Relaxed surfaces of CaLaAl (P63/mmc)

Miller indices refer to the conventional cell with roughly a = 5.5 Å, c = 6.9 Å. A slab's termination, or an adsorbate's site, needn't be the most stable one. Unless it was free, the lattice is the bulk crystal's, which may come from another functional.

A (0001) slab (4 Al, 4 Ca and 4 La atoms), relaxed in RPBE with the first 6 atoms held:
12
Lattice="5.5395 0 0 -2.7698 4.7974 0 0 0 27.9614" pbc="T T F"
Ca 0 0 11.34
Al 2.77 1.599 13.101
La 0 3.198 13.101
Ca 0 0 14.861
La 2.77 1.599 16.621
Al 0 3.198 16.621
Ca 0 0 7.754
Al 0 3.198 9.462
La 2.77 1.599 9.805
Ca 0 0 18.514
Al 2.77 1.599 19.773
La 0 3.198 20.132

A (0001) slab with N added as an adsorbate (4 Al, 4 Ca, 4 La and 1 N atoms), relaxed in RPBE with the first 9 atoms held:
13
Lattice="5.5395 0 0 -2.7698 4.7974 0 0 0 27.9614" pbc="T T F"
La 0 3.198 6.58
Al 2.77 1.599 6.938
Ca 0 0 8.197
La 2.77 1.599 10.09
Al 0 3.198 10.09
Ca 0 0 11.851
Al 2.77 1.599 13.611
La 0 3.198 13.611
Ca 0 0 15.371
La 2.672 1.57 16.897
N 0.307 1.486 17.165
Al -0.01 3.324 17.225
Ca -0.002 0.085 18.871

A (0001) slab with N added as an adsorbate (4 Al, 4 Ca, 4 La and 1 N atoms), relaxed in RPBE with the first 9 atoms held:
13
Lattice="5.5395 0 0 -2.7698 4.7974 0 0 0 27.9614" pbc="T T F"
La 0 3.198 6.58
Al 2.77 1.599 6.938
Ca 0 0 8.197
La 2.77 1.599 10.09
Al 0 3.198 10.09
Ca 0 0 11.851
Al 2.77 1.599 13.611
La 0 3.198 13.611
Ca 0 0 15.371
La 2.768 1.598 16.876
N 1.443 4.032 17.103
Al -0.158 3.107 17.198
Ca 2.65 4.728 18.838
